Relaxed structures from a DFT study of these cases:
- an O vacancy with added H near the interface of amorphous HfO2 on amorphous In2O3
- an O vacancy near the interface of amorphous HfO2 on amorphous In2O3

They can include metastable forms and reference structures, such as a clean host or a free molecule. Learned potentials proposed many of the starting structures, and made any amorphous part.

A periodic cell (HHf40In52O157, charge +3), relaxed in r2SCAN:
250
Lattice="11 0 0 0 11 0 0 0 26.2338" pbc="T T T"
Hf 7.539 8.13 0.006
O 0.057 9.549 0.089
O 1.549 1.068 0.183
Hf 5.399 5.518 0.187
O 9.46 7.114 0.165
O 3.663 6.524 0.335
O 5.834 9.521 0.271
In 9.496 10.963 0.461
O 7.572 0.855 0.688
O 10.791 4.56 0.67
In 1.671 5.669 0.934
O 2.629 3.716 0.978
O 2.885 9.863 1.039
In 0.698 2.759 1.201
In 5.639 0.366 1.414
In 4.149 8.255 1.45
O 6.287 7.238 1.458
O 8.613 9.253 1.539
O 3.799 1.358 1.641
O 9.925 1.687 1.71
In 7.987 2.808 2.011
O 5.393 4.725 1.999
In 10.803 8.425 1.956
O 1.692 7.505 2.153
In 2.207 0.194 2.496
O 6.112 2.091 2.617
In 4.183 3.137 2.703
O 8.178 4.735 2.908
O 1.088 5.03 2.957
O 1.349 2.016 3.145
O 0.269 10.251 3.102
O 5.615 10.203 3.237
In 6.41 5.962 3.35
In 7.472 9.209 3.256
O 4.286 7.501 3.439
In 10.081 5.34 3.46
O 10.035 7.459 3.655
In 10.32 1.361 3.807
In 2.359 6.542 3.92
O 8.3 1.982 4.013
O 3.496 4.531 4.2
O 7.196 7.562 4.369
In 6.365 0.983 4.531
O 10.425 3.433 4.528
O 2.733 10.6 4.495
O 4.38 2.018 4.636
In 1.548 3.655 4.608
In 4.286 9.081 4.878
O 7.925 10.432 4.872
In 0.859 9.678 5.123
O 6.425 5.027 5.342
In 8.353 3.59 5.443
O 2.28 8.124 5.379
O 9.291 5.498 5.595
O 1.345 5.613 5.646
In 8.966 7.531 5.567
O 10.713 0.517 5.664
In 4.809 3.746 5.798
In 3.242 0.917 6.126
O 6.756 2.397 6.177
O 5.138 10.712 6.166
O 1.837 2.575 6.371
O 10.365 8.903 6.436
O 4.663 7.917 6.646
In 9 10.564 6.62
In 10.794 5.027 7.017
In 6.073 6.332 7.09
In 2.681 6.757 7.07
O 7.607 7.879 7.126
O 4.231 5.208 7.274
O 9.697 3.164 7.368
In 0.347 1.617 7.495
O 4.242 2.365 7.451
O 1.892 10.898 7.549
In 6.039 1.376 7.825
In 5.754 9.334 7.872
O 7.432 10.763 8.066
O 1.603 5.05 8.191
O 10.104 6.516 8.313
O 10.142 0.121 8.361
In 3.007 3.632 8.547
O 7.313 5.159 8.574
O 1.72 7.739 8.626
In 0.356 9.277 8.565
O 4.73 10.966 8.98
In 8.268 7.194 9.07
O 6.002 7.66 9.116
O 1.538 2.17 9.34
In 8.723 3.516 9.291
In 2.672 0.327 9.549
O 6.677 2.391 9.558
In 0.703 6.104 9.731
O 9.556 8.88 9.691
O 10.447 4.4 9.99
In 8.65 10.832 9.958
In 6.057 4.505 10.149
O 4.076 4.117 10.235
O 1.33 10.019 10.447
O 9.37 1.824 10.618
In 5.614 0.837 10.801
O 6.679 10.012 10.881
In 0.385 2.919 11.053
O 7.916 7.314 11.196
In 5.695 8.001 11.172
O 3.628 1.038 11.317
O 7.849 4.293 11.278
O 3.588 7.435 11.251
O 0.458 7.197 11.471
O 1.668 4.754 11.556
O 5.73 5.885 11.756
In 9.673 8.295 11.808
In 2.018 8.622 11.828
In 3.652 5.42 11.944
O 9.036 10.319 12.037
In 8.293 2.619 12.385
O 6.707 1.261 12.48
O 1.007 1.661 12.739
In 7.666 5.866 12.752
O 10.248 3.688 12.887
In 0.21 5.541 12.942
In 3.115 2.166 12.957
In 7.162 10.299 13.147
In 10.526 0.102 13.192
O 4.362 3.738 13.196
O 5.81 8.69 13.225
O 0.208 9.141 13.324
O 9.495 6.817 13.42
O 3.103 9.049 13.575
O 9.245 1.596 13.995
O 7.188 3.597 14.151
O 3.973 6.143 14.227
O 1.52 4.055 14.33
O 3.605 1.031 14.624
Hf 0.128 2.71 14.611
O 6.688 6.104 14.602
O 8.676 9.276 14.646
O 0.813 6.619 14.658
Hf 4.542 8.121 14.726
Hf 5.364 4.41 14.814
In 2.215 10.439 14.779
O 6.827 0.379 15.105
O 0.471 0.593 15.102
Hf 10.44 8.117 15.076
Hf 7.868 2.25 15.541
Hf 2.348 5.624 15.522
O 9.682 3.639 15.664
O 1.175 8.949 15.826
O 6.168 8.478 15.92
O 3.556 3.998 16.045
O 3.815 9.778 16.132
Hf 4.871 0.672 16.215
O 5.839 2.65 16.208
O 9.233 6.562 16.301
Hf 8.009 10.088 16.383
Hf 7.142 6.854 16.458
O 3.28 7.207 16.47
O 9.029 0.87 16.557
O 5.679 5.398 16.74
O 0.918 2.348 16.791
O 10.024 9.487 16.856
Hf 10.943 0.616 17.233
O 1.39 5.075 17.243
Hf 9.393 4.754 17.265
O 7.993 3.274 17.434
Hf 2.328 8.66 17.436
O 6.247 10.801 17.481
Hf 2.551 3.297 17.649
O 3.583 1.097 17.672
O 7.858 8.413 17.781
Hf 6.202 3.997 18.007
O 1.439 10.541 18.126
O 0.662 7.597 18.188
O 7.621 5.639 18.282
O 4.462 3.195 18.588
Hf 9.877 8.64 18.763
O 8.569 10.441 18.773
O 10.54 4.418 18.858
O 10.362 1.406 19.096
Hf 6.683 9.723 19.06
Hf 0.992 5.842 19.273
Hf 2.939 0.212 19.43
O 2.616 4.732 19.419
O 3.111 8.903 19.387
O 1.967 2.216 19.48
O 5.885 7.938 19.474
O 9.144 7.134 19.884
O 4.952 10.516 19.956
O 6.048 4.469 20.122
Hf 0.159 2.93 20.217
Hf 7.124 6.42 20.232
O 10.45 9.776 20.334
Hf 9.018 0.517 20.453
Hf 4.057 3.462 20.524
O 7.165 1.631 20.57
O 0.645 7.314 20.764
Hf 4.461 8.482 20.953
O 7.305 10.144 21.042
O 3.743 1.427 21.068
O 0.286 4.853 21.173
O 9.493 2.448 21.301
O 8.377 5.122 21.314
O 1.945 10.629 21.287
Hf 5.717 0.603 21.633
O 5.493 6.843 21.634
Hf 7.401 3.406 21.749
H 2.527 6.897 21.732
Hf 0.811 9.02 21.774
Hf 9.876 6.481 21.872
O 3.166 4.535 21.954
O 7.834 7.61 21.973
O 0.942 2.469 22.088
O 2.837 7.721 22.144
O 5.402 2.707 22.161
O 9.342 0.091 22.414
O 4.789 9.812 22.423
O 10.044 8.484 22.685
Hf 2.31 1.07 22.776
Hf 8.14 9.498 22.949
Hf 1.244 4.416 23.099
O 6.436 4.661 23.12
O 0.523 6.347 23.3
Hf 10.11 1.81 23.37
O 8.095 2.633 23.429
Hf 6.692 6.603 23.421
O 6.703 0.186 23.487
Hf 4.423 4.289 23.603
O 9.024 6.316 23.841
O 0.725 0.535 23.856
O 2.935 2.728 23.855
O 1.264 8.893 23.89
O 10.651 3.684 24.106
O 4.745 6.273 24.2
O 6.578 8.56 24.203
O 3.313 0.172 24.284
O 2.568 5.123 24.435
Hf 2.7 7.169 24.402
Hf 5.128 10.114 24.585
Hf 10.505 7.854 24.744
O 8.862 9.242 24.899
O 9.227 1.164 25.041
Hf 7.274 1.872 25.14
O 3.603 8.82 25.069
O 5.35 1.04 25.525
O 5.013 3.743 25.474
In 9.284 4.947 25.515
O 7.059 6.25 25.485
Hf 1.851 10.224 25.473
O 1.172 7.129 25.722
In 3.442 2.175 25.886
O 7.846 3.538 26.184

A periodic cell (HHf40In52O157, charge +1), relaxed in r2SCAN:
250
Lattice="11 0 0 0 11 0 0 0 26.2338" pbc="T T T"
O 10.877 9.481 0.009
Hf 7.702 8.14 0.229
O 5.831 9.469 0.249
Hf 5.538 5.503 0.338
O 9.513 7.14 0.265
O 10.976 4.565 0.404
O 3.853 6.476 0.522
In 9.833 0.224 0.643
O 1.061 0.83 0.553
In 1.778 5.696 0.638
O 7.732 0.845 0.74
O 2.708 3.677 0.994
O 2.79 9.685 1.111
In 5.724 0.344 1.389
In 0.75 2.902 1.406
In 4.312 8.301 1.443
O 3.776 1.273 1.595
O 6.458 7.199 1.641
O 8.658 9.322 1.678
O 9.892 1.981 1.892
In 10.712 8.331 1.914
In 7.924 2.88 2.043
O 5.557 4.621 2.108
O 1.51 7.277 2.101
In 2.116 0.154 2.455
O 6.097 2.024 2.627
In 4.181 3.072 2.699
O 1.007 4.773 2.881
O 8.251 4.761 2.969
O 0.186 10.198 3.058
O 5.61 10.167 3.218
O 1.359 1.96 3.281
In 7.474 9.192 3.349
O 4.243 7.504 3.414
In 6.494 5.94 3.455
In 10.137 5.34 3.606
In 2.35 6.454 3.809
O 10.042 7.464 3.761
In 10.272 1.44 3.921
O 8.235 2.031 4.096
O 3.493 4.512 4.176
O 7.162 7.575 4.5
O 2.662 10.566 4.5
In 6.328 0.962 4.569
O 4.344 1.998 4.648
In 1.57 3.61 4.651
O 10.427 3.433 4.765
In 4.216 9.052 4.865
O 7.887 10.459 4.934
In 0.772 9.591 5.031
O 2.224 8.058 5.299
O 6.409 5.001 5.414
In 8.286 3.58 5.546
O 1.276 5.592 5.565
O 10.699 0.475 5.693
O 9.213 5.489 5.659
In 8.955 7.52 5.66
In 4.785 3.713 5.82
In 3.19 0.87 6.135
O 6.679 2.378 6.237
O 5.079 10.678 6.167
O 1.825 2.558 6.432
O 10.353 8.904 6.476
O 4.603 7.903 6.648
In 8.975 10.557 6.668
In 10.757 4.941 6.989
In 2.618 6.737 7.003
In 6.011 6.332 7.147
O 4.169 5.191 7.243
O 7.567 7.891 7.182
O 9.63 3.115 7.434
In 0.32 1.595 7.528
O 4.198 2.329 7.473
O 1.87 10.897 7.613
In 5.991 1.364 7.898
In 5.71 9.326 7.878
O 1.553 5.023 8.136
O 7.392 10.758 8.088
O 10.06 6.456 8.277
O 10.108 0.12 8.398
In 2.962 3.617 8.542
O 7.279 5.14 8.597
O 1.681 7.707 8.582
In 0.375 9.299 8.565
O 4.7 10.944 9.029
In 8.258 7.171 9.078
O 5.941 7.641 9.114
In 8.7 3.503 9.348
O 1.496 2.172 9.362
In 2.658 0.354 9.604
O 6.626 2.371 9.626
In 0.67 6.084 9.687
O 9.562 8.863 9.68
O 10.434 4.389 10.023
In 8.617 10.811 9.994
O 4.04 4.184 10.188
In 6.031 4.474 10.179
O 1.332 9.998 10.442
O 9.335 1.813 10.641
In 5.576 0.812 10.887
O 6.673 10.003 10.869
In 0.357 2.888 11.087
O 7.924 7.309 11.18
In 5.676 8.01 11.165
O 3.595 1.136 11.346
O 7.825 4.259 11.314
O 3.57 7.438 11.251
O 0.462 7.139 11.445
O 1.683 4.705 11.564
O 5.733 5.905 11.727
In 9.691 8.279 11.785
In 1.987 8.603 11.837
In 3.656 5.428 11.947
O 9.034 10.301 12.061
In 8.285 2.583 12.437
O 6.726 1.195 12.531
O 0.976 1.6 12.75
In 7.665 5.87 12.73
O 10.238 3.679 12.891
In 0.229 5.511 12.94
In 3.051 2.277 13.02
O 4.472 3.728 13.12
O 5.831 8.671 13.204
In 7.198 10.254 13.217
In 10.516 0.015 13.299
O 0.179 9.052 13.258
O 9.5 6.799 13.403
O 3.111 9.091 13.53
O 9.283 1.565 14.027
O 7.219 3.487 14.191
O 1.615 3.947 14.245
O 3.976 6.108 14.171
O 3.697 1.054 14.583
Hf 0.137 2.673 14.61
O 6.719 6.024 14.578
Hf 4.513 8.112 14.702
O 8.693 9.268 14.687
Hf 5.418 4.326 14.804
O 0.774 6.448 14.757
In 2.272 10.497 14.756
O 0.527 0.575 15.148
Hf 10.378 8.018 15.081
O 6.911 0.357 15.174
Hf 2.442 5.524 15.508
Hf 7.959 2.208 15.62
O 1.139 8.906 15.639
O 9.7 3.648 15.661
O 3.608 3.878 15.94
O 6.131 8.416 15.878
O 3.825 9.789 16.073
Hf 4.939 0.631 16.189
O 5.915 2.605 16.271
O 9.217 6.538 16.258
O 3.305 7.236 16.318
Hf 7.137 6.837 16.443
Hf 8.08 10.075 16.5
O 9.171 0.821 16.604
O 0.914 2.486 16.63
O 5.704 5.359 16.716
O 10.026 9.319 16.896
Hf 9.408 4.754 17.291
Hf 2.127 8.543 17.259
Hf 0.116 0.797 17.404
O 1.827 5.143 17.416
O 8.066 3.23 17.482
O 6.235 10.687 17.498
O 3.654 1.182 17.607
Hf 2.602 3.191 17.652
O 7.808 8.364 17.804
Hf 6.26 3.97 17.996
O 1.499 10.4 18.002
O 0.648 7.491 18.149
O 7.66 5.617 18.243
O 4.428 3.413 18.577
H 4.229 8.837 18.587
O 10.654 4.471 18.772
Hf 9.897 8.63 18.824
O 8.497 10.388 18.817
O 10.133 1.556 19.049
O 1.557 1.747 18.98
O 3.374 8.907 19.048
Hf 6.6 9.664 19.154
Hf 2.949 0.251 19.378
Hf 1.235 5.868 19.407
O 5.773 7.833 19.419
O 2.19 3.993 19.655
O 9.078 7.174 19.907
O 4.967 10.754 19.877
Hf 0.26 2.963 20.144
O 6.193 4.419 20.073
Hf 7.167 6.372 20.194
O 10.479 9.89 20.284
Hf 8.968 0.597 20.437
Hf 4.139 3.694 20.547
O 7.226 1.777 20.603
Hf 4.015 7.47 20.617
O 0.533 7.431 20.669
O 3.656 1.718 20.801
O 7.191 10.232 21.061
O 0.295 4.922 21.184
O 1.98 10.683 21.162
O 9.606 2.484 21.337
O 8.436 5.124 21.294
Hf 5.638 0.759 21.539
O 5.468 6.492 21.494
Hf 7.467 3.465 21.836
Hf 0.831 9.103 21.762
Hf 9.901 6.516 21.854
O 1.114 2.47 21.982
O 3.212 4.735 21.998
O 7.764 7.579 21.966
O 5.389 2.836 22.148
O 2.782 7.997 22.054
O 9.321 0.111 22.381
O 9.996 8.504 22.651
O 4.265 10.912 22.722
Hf 2.496 1.056 22.809
Hf 8.034 9.54 22.892
Hf 1.327 4.434 23.038
O 6.484 4.742 23.23
O 0.619 6.426 23.242
Hf 10.239 1.764 23.29
Hf 6.537 6.756 23.41
O 6.786 0.286 23.51
O 8.222 2.727 23.504
Hf 4.455 4.382 23.64
O 6.16 8.792 23.641
O 0.824 0.547 23.762
O 3.002 2.805 23.812
O 1.159 8.997 23.835
O 9.153 6.268 23.883
O 10.755 3.638 24.002
O 4.594 6.417 23.986
Hf 2.629 7.282 24.058
O 2.514 5.208 24.512
Hf 5.037 10.28 24.536
Hf 10.464 7.853 24.705
O 8.573 8.996 24.806
O 3.14 0.42 24.854
O 3.526 8.9 24.916
O 9.382 1.096 25.023
Hf 7.448 1.744 25.112
In 9.392 4.739 25.328
O 6.903 6.532 25.44
O 4.973 3.878 25.533
O 5.49 1.117 25.573
O 1.269 7.338 25.627
Hf 1.788 10.082 25.565
In 3.542 2.229 25.884
O 7.852 3.558 26.172

A periodic cell (HHf40In52O157, charge +1), relaxed in r2SCAN:
250
Lattice="11 0 0 0 11 0 0 0 26.2338" pbc="T T T"
O 10.868 9.491 0.012
Hf 7.694 8.139 0.221
Hf 5.555 5.495 0.341
O 9.503 7.151 0.272
O 5.815 9.468 0.257
O 10.975 4.569 0.403
O 3.864 6.459 0.527
In 9.82 0.233 0.632
O 1.054 0.837 0.554
In 1.783 5.699 0.609
O 7.723 0.86 0.732
O 2.707 3.681 0.994
O 2.779 9.687 1.109
In 5.72 0.344 1.39
In 0.749 2.907 1.408
In 4.297 8.296 1.423
O 3.772 1.276 1.597
O 6.472 7.182 1.635
O 8.649 9.337 1.67
O 9.888 1.985 1.89
In 10.709 8.335 1.907
In 7.918 2.881 2.041
O 5.57 4.61 2.112
O 1.505 7.27 2.086
In 2.112 0.158 2.454
O 6.097 2.018 2.632
In 4.183 3.072 2.7
O 1.006 4.768 2.884
O 8.252 4.753 2.984
O 0.188 10.197 3.061
O 5.613 10.174 3.229
O 1.356 1.962 3.283
In 7.478 9.197 3.344
O 4.245 7.508 3.398
In 6.496 5.942 3.453
In 10.14 5.342 3.601
In 2.353 6.453 3.794
O 10.038 7.465 3.751
In 10.272 1.441 3.92
O 8.238 2.03 4.096
O 3.496 4.516 4.173
O 7.159 7.582 4.497
O 2.667 10.571 4.5
In 6.333 0.962 4.572
O 4.347 2.003 4.651
In 1.574 3.611 4.651
O 10.43 3.434 4.775
In 4.223 9.055 4.85
O 7.896 10.457 4.935
In 0.78 9.593 5.03
O 2.231 8.059 5.284
O 6.412 5.008 5.415
In 8.289 3.588 5.537
O 1.284 5.596 5.56
In 8.956 7.528 5.649
O 10.707 0.479 5.694
O 9.216 5.497 5.654
In 4.79 3.717 5.819
In 3.198 0.873 6.136
O 6.686 2.386 6.236
O 5.087 10.683 6.165
O 1.834 2.564 6.436
O 10.361 8.903 6.473
O 4.61 7.909 6.635
In 8.986 10.557 6.667
In 10.764 4.947 6.976
In 2.625 6.74 6.991
In 6.018 6.339 7.145
O 4.174 5.197 7.242
O 7.577 7.897 7.177
O 9.646 3.126 7.447
In 0.327 1.6 7.528
O 4.208 2.333 7.473
O 1.88 10.903 7.617
In 6.003 1.372 7.899
In 5.717 9.335 7.865
O 1.553 5.021 8.134
O 7.402 10.764 8.084
O 10.062 6.442 8.283
O 10.118 0.123 8.397
In 2.963 3.618 8.534
O 7.289 5.146 8.597
O 1.684 7.706 8.566
In 0.388 9.306 8.567
O 4.711 10.951 9.031
In 8.267 7.181 9.074
O 5.947 7.651 9.099
O 1.501 2.174 9.365
In 8.723 3.526 9.358
In 2.669 0.359 9.608
O 6.639 2.373 9.628
In 0.679 6.09 9.682
O 9.575 8.864 9.677
In 8.632 10.818 9.99
O 10.439 4.41 10.08
O 4.05 4.166 10.181
In 6.043 4.465 10.17
O 1.349 9.997 10.441
O 9.348 1.824 10.638
In 5.586 0.821 10.889
O 6.69 10.011 10.867
In 0.372 2.875 11.098
In 5.674 8.016 11.145
O 7.926 7.325 11.174
O 3.574 7.442 11.223
O 7.828 4.262 11.328
O 3.605 1.139 11.354
O 0.472 7.16 11.437
O 1.687 4.716 11.562
O 5.735 5.907 11.7
In 9.702 8.283 11.791
In 2.009 8.612 11.844
In 3.665 5.42 11.917
O 9.065 10.301 12.048
In 8.304 2.583 12.44
O 6.745 1.196 12.528
In 7.653 5.892 12.723
O 0.964 1.579 12.759
O 10.25 3.673 12.915
In 0.199 5.519 12.898
In 3.053 2.247 13.051
O 4.481 3.711 13.142
O 5.839 8.665 13.182
In 7.217 10.244 13.197
O 0.223 9.042 13.301
In 10.507 10.988 13.344
O 9.499 6.8 13.392
O 3.128 9.087 13.543
O 9.292 1.559 14.037
O 3.951 6.136 14.082
O 7.257 3.466 14.208
O 1.664 3.887 14.22
O 3.666 1.004 14.606
Hf 0.144 2.663 14.61
O 6.685 6.009 14.565
O 0.769 6.383 14.746
Hf 4.537 8.115 14.694
O 8.756 9.301 14.653
Hf 5.468 4.269 14.811
In 2.247 10.422 14.834
Hf 10.433 8.017 15.111
O 6.914 0.335 15.152
O 0.527 0.563 15.175
Hf 2.501 5.511 15.368
Hf 7.969 2.164 15.635
O 9.711 3.621 15.702
O 1.204 8.805 15.729
O 6.202 8.435 15.82
O 3.625 3.887 15.964
O 3.873 9.736 16.077
Hf 4.959 0.588 16.17
O 9.189 6.503 16.247
O 5.915 2.579 16.254
O 3.351 7.155 16.317
Hf 7.127 6.828 16.449
Hf 8.082 10.031 16.483
O 9.174 0.784 16.606
O 0.949 2.501 16.628
O 5.723 5.32 16.711
O 10.02 9.26 16.879
Hf 9.332 4.742 17.305
O 1.782 5.114 17.343
Hf 0.134 0.798 17.4
H 0.881 4.75 17.35
Hf 2.28 8.492 17.389
O 8.043 3.185 17.509
O 6.256 10.691 17.477
O 3.655 1.152 17.59
Hf 2.694 3.038 17.646
O 7.805 8.342 17.779
O 1.516 10.403 17.901
Hf 6.263 3.957 18.023
O 0.678 7.465 18.196
O 7.637 5.601 18.268
O 4.463 3.349 18.6
O 10.714 4.499 18.672
Hf 9.891 8.616 18.821
O 8.481 10.353 18.815
O 10.121 1.572 19.03
O 1.556 1.699 18.977
Hf 6.548 9.64 19.129
O 3.201 9.001 19.206
Hf 2.934 0.127 19.397
O 5.781 7.799 19.358
Hf 1.233 5.935 19.525
O 2.201 3.993 19.592
O 9.044 7.19 19.916
O 4.973 10.765 19.869
Hf 0.278 2.953 20.122
O 6.15 4.441 20.099
Hf 7.115 6.393 20.224
O 10.497 9.894 20.254
Hf 8.954 0.595 20.41
Hf 3.957 7.605 20.503
O 7.219 1.787 20.601
Hf 4.121 3.653 20.561
O 0.488 7.428 20.718
O 3.656 1.692 20.805
O 7.173 10.219 21.049
O 0.28 4.914 21.163
O 1.939 10.733 21.2
O 9.616 2.482 21.318
O 8.429 5.12 21.289
Hf 5.634 0.755 21.534
O 5.428 6.601 21.486
Hf 7.447 3.479 21.836
Hf 0.826 9.125 21.767
Hf 9.86 6.53 21.872
O 1.119 2.484 21.962
O 3.187 4.723 21.979
O 7.765 7.572 21.99
O 2.755 8.026 22.034
O 5.375 2.83 22.163
O 9.311 0.114 22.357
O 9.982 8.519 22.655
O 4.258 10.914 22.723
Hf 2.491 1.067 22.81
Hf 8.027 9.552 22.888
Hf 1.314 4.436 23.038
O 6.448 4.775 23.197
O 0.622 6.428 23.224
Hf 10.228 1.768 23.272
Hf 6.455 6.795 23.384
O 6.783 0.304 23.509
O 8.214 2.753 23.502
Hf 4.429 4.393 23.636
O 6.146 8.824 23.639
O 0.812 0.571 23.765
O 2.984 2.82 23.817
O 1.14 9.017 23.834
O 9.184 6.27 23.904
O 10.749 3.634 23.997
O 4.542 6.431 23.971
Hf 2.604 7.297 24.025
O 2.493 5.215 24.512
Hf 5.02 10.295 24.538
Hf 10.452 7.864 24.708
O 8.564 9.009 24.806
O 3.13 0.431 24.857
O 3.51 8.909 24.909
O 9.366 1.099 25.007
Hf 7.436 1.753 25.102
In 9.392 4.731 25.326
O 6.872 6.554 25.414
O 4.972 3.884 25.52
O 5.481 1.123 25.576
O 1.26 7.35 25.617
Hf 1.778 10.091 25.565
In 3.538 2.237 25.885
O 7.837 3.575 26.173

A periodic cell (HHf40In52O157, charge +1), relaxed in r2SCAN:
250
Lattice="11 0 0 0 11 0 0 0 26.2338" pbc="T T T"
O 10.879 9.476 0
O 5.845 9.455 0.245
O 9.544 7.138 0.266
Hf 7.728 8.137 0.254
O 10.997 4.56 0.378
Hf 5.516 5.511 0.353
O 1.076 0.824 0.547
In 9.855 0.234 0.625
O 3.837 6.479 0.564
O 7.748 0.822 0.727
In 1.772 5.713 0.655
O 2.721 3.672 0.98
O 2.801 9.676 1.105
In 5.741 0.336 1.381
In 0.763 2.906 1.406
In 4.332 8.309 1.47
O 3.787 1.26 1.597
O 6.447 7.211 1.653
O 8.667 9.309 1.694
O 9.904 1.981 1.88
In 10.715 8.339 1.927
In 7.936 2.883 2.041
O 5.561 4.622 2.115
O 1.506 7.289 2.114
In 2.124 0.148 2.452
O 6.109 2.02 2.611
In 4.188 3.067 2.696
O 1.015 4.777 2.865
O 8.265 4.773 2.947
O 0.192 10.204 3.062
O 5.614 10.156 3.206
O 1.372 1.96 3.274
O 4.243 7.504 3.433
In 7.475 9.183 3.363
In 6.51 5.932 3.46
In 10.147 5.34 3.614
In 2.353 6.456 3.818
O 10.044 7.462 3.769
In 10.28 1.431 3.909
O 8.242 2.032 4.085
O 3.494 4.508 4.173
O 7.172 7.566 4.512
O 2.668 10.564 4.496
In 6.335 0.963 4.561
O 4.356 1.997 4.639
In 1.571 3.61 4.65
O 10.432 3.426 4.739
In 4.217 9.05 4.879
O 7.892 10.464 4.931
In 0.781 9.597 5.043
O 2.226 8.059 5.311
O 6.422 4.993 5.413
In 8.304 3.566 5.554
O 1.271 5.588 5.56
O 10.7 0.475 5.688
O 9.226 5.478 5.667
In 8.968 7.509 5.673
In 4.792 3.713 5.815
In 3.197 0.871 6.13
O 6.688 2.371 6.229
O 5.086 10.677 6.159
O 1.828 2.554 6.426
O 10.359 8.903 6.478
O 4.612 7.902 6.655
In 8.98 10.554 6.667
In 10.764 4.944 7.015
In 2.626 6.734 7.011
In 6.022 6.329 7.148
O 4.179 5.19 7.238
O 7.578 7.888 7.189
O 9.632 3.107 7.418
In 0.328 1.587 7.527
O 4.205 2.331 7.463
O 1.876 10.891 7.598
In 5.995 1.359 7.888
In 5.72 9.32 7.886
O 1.571 5.026 8.134
O 7.396 10.756 8.081
O 10.081 6.473 8.286
O 10.115 0.113 8.395
In 2.968 3.61 8.543
O 7.286 5.137 8.592
O 1.695 7.702 8.59
In 0.371 9.279 8.573
O 4.703 10.941 9.014
In 8.269 7.166 9.087
O 5.945 7.629 9.114
In 8.694 3.49 9.338
O 1.504 2.164 9.356
In 2.658 0.342 9.593
O 6.626 2.372 9.613
In 0.696 6.074 9.708
O 9.562 8.861 9.686
O 10.446 4.368 9.969
In 8.623 10.808 9.991
O 4.043 4.177 10.19
In 6.034 4.477 10.176
O 1.337 9.99 10.436
O 9.332 1.812 10.632
O 6.679 9.997 10.849
In 5.581 0.804 10.873
In 0.353 2.889 11.08
O 7.924 7.307 11.184
O 3.568 7.432 11.249
In 5.676 8 11.163
O 3.6 1.118 11.333
O 7.832 4.262 11.303
O 1.666 4.735 11.529
O 0.458 7.156 11.45
O 5.732 5.895 11.731
In 9.689 8.282 11.803
In 1.994 8.609 11.846
In 3.652 5.421 11.953
O 9.043 10.303 12.051
In 8.28 2.586 12.428
O 6.727 1.192 12.514
O 0.969 1.609 12.743
In 7.669 5.867 12.735
O 10.235 3.693 12.873
In 0.231 5.524 12.947
In 3.054 2.239 13.014
O 4.454 3.712 13.121
O 5.829 8.673 13.187
In 7.199 10.253 13.207
In 10.491 0.008 13.33
O 0.202 9.062 13.285
O 9.499 6.8 13.408
O 3.115 9.088 13.54
O 9.277 1.58 14.018
O 7.21 3.486 14.18
O 1.607 3.978 14.227
O 3.975 6.107 14.162
O 3.663 1.033 14.59
Hf 0.14 2.69 14.588
O 6.708 6.019 14.576
Hf 4.522 8.119 14.703
O 8.72 9.31 14.651
Hf 5.409 4.323 14.799
O 0.773 6.455 14.764
In 2.245 10.46 14.796
O 0.515 0.592 15.147
Hf 10.411 8.039 15.106
O 6.896 0.364 15.154
Hf 2.443 5.543 15.511
Hf 7.95 2.203 15.613
O 9.693 3.642 15.656
O 1.166 8.883 15.707
O 6.184 8.433 15.837
O 3.602 3.884 15.942
O 3.849 9.779 16.068
Hf 4.924 0.63 16.187
O 5.909 2.613 16.268
O 9.206 6.527 16.266
O 3.334 7.233 16.316
Hf 7.137 6.829 16.441
Hf 8.054 10.06 16.476
O 9.151 0.809 16.591
O 0.924 2.522 16.608
O 5.705 5.351 16.723
O 9.984 9.28 16.868
Hf 9.409 4.744 17.287
Hf 2.23 8.554 17.346
Hf 0.108 0.84 17.377
O 1.831 5.151 17.419
O 8.059 3.228 17.481
O 6.229 10.695 17.475
O 3.642 1.178 17.607
Hf 2.603 3.196 17.649
O 7.78 8.345 17.802
O 1.466 10.453 17.91
Hf 6.256 3.968 17.999
O 0.645 7.512 18.15
O 7.656 5.603 18.262
O 4.441 3.376 18.586
O 10.659 4.467 18.768
Hf 9.876 8.617 18.793
O 8.463 10.37 18.802
O 10.115 1.563 19.042
O 1.544 1.768 18.972
Hf 6.543 9.646 19.122
O 3.18 9.079 19.15
Hf 2.924 0.203 19.353
Hf 1.239 5.896 19.384
O 5.785 7.795 19.451
O 2.222 4.017 19.668
O 9.072 7.155 19.895
O 4.968 10.762 19.875
Hf 0.259 2.966 20.137
O 6.137 4.46 20.111
Hf 7.179 6.367 20.187
O 10.466 9.876 20.256
Hf 8.968 0.571 20.405
Hf 3.883 7.734 20.404
O 7.225 1.761 20.578
Hf 4.129 3.591 20.55
O 0.513 7.413 20.682
O 3.642 1.666 20.827
O 7.184 10.195 21.047
O 0.319 4.916 21.188
O 1.924 10.72 21.19
O 9.609 2.469 21.335
O 8.458 5.089 21.257
Hf 5.651 0.719 21.545
O 5.359 6.646 21.549
Hf 0.815 9.101 21.743
Hf 7.478 3.437 21.807
H 4.746 5.924 21.783
Hf 9.904 6.49 21.841
O 1.136 2.482 21.975
O 3.357 4.793 21.977
O 7.743 7.533 21.959
O 2.772 7.991 22.032
O 5.411 2.77 22.173
O 9.321 0.097 22.364
O 9.985 8.485 22.642
O 4.268 10.874 22.72
Hf 2.496 1.027 22.799
Hf 8.037 9.526 22.871
Hf 1.337 4.416 23.027
O 6.448 4.776 23.113
Hf 10.241 1.752 23.275
O 0.589 6.4 23.265
O 6.8 0.256 23.506
O 8.21 2.742 23.504
Hf 6.616 6.749 23.504
O 6.169 8.765 23.647
Hf 4.473 4.331 23.69
O 0.819 0.556 23.768
O 3.005 2.801 23.799
O 1.158 8.989 23.819
O 9.104 6.25 23.873
O 10.768 3.638 23.981
Hf 2.656 7.276 24.03
O 4.657 6.373 24.077
O 2.543 5.204 24.473
Hf 5.049 10.258 24.532
Hf 10.475 7.837 24.696
O 3.143 0.402 24.848
O 8.561 8.952 24.795
O 3.537 8.883 24.902
O 9.383 1.084 25.002
Hf 7.453 1.731 25.108
In 9.401 4.724 25.319
O 6.961 6.479 25.5
O 5.495 1.099 25.564
O 5.014 3.844 25.567
O 1.3 7.343 25.609
Hf 1.796 10.057 25.561
In 3.536 2.197 25.891
O 7.884 3.527 26.168
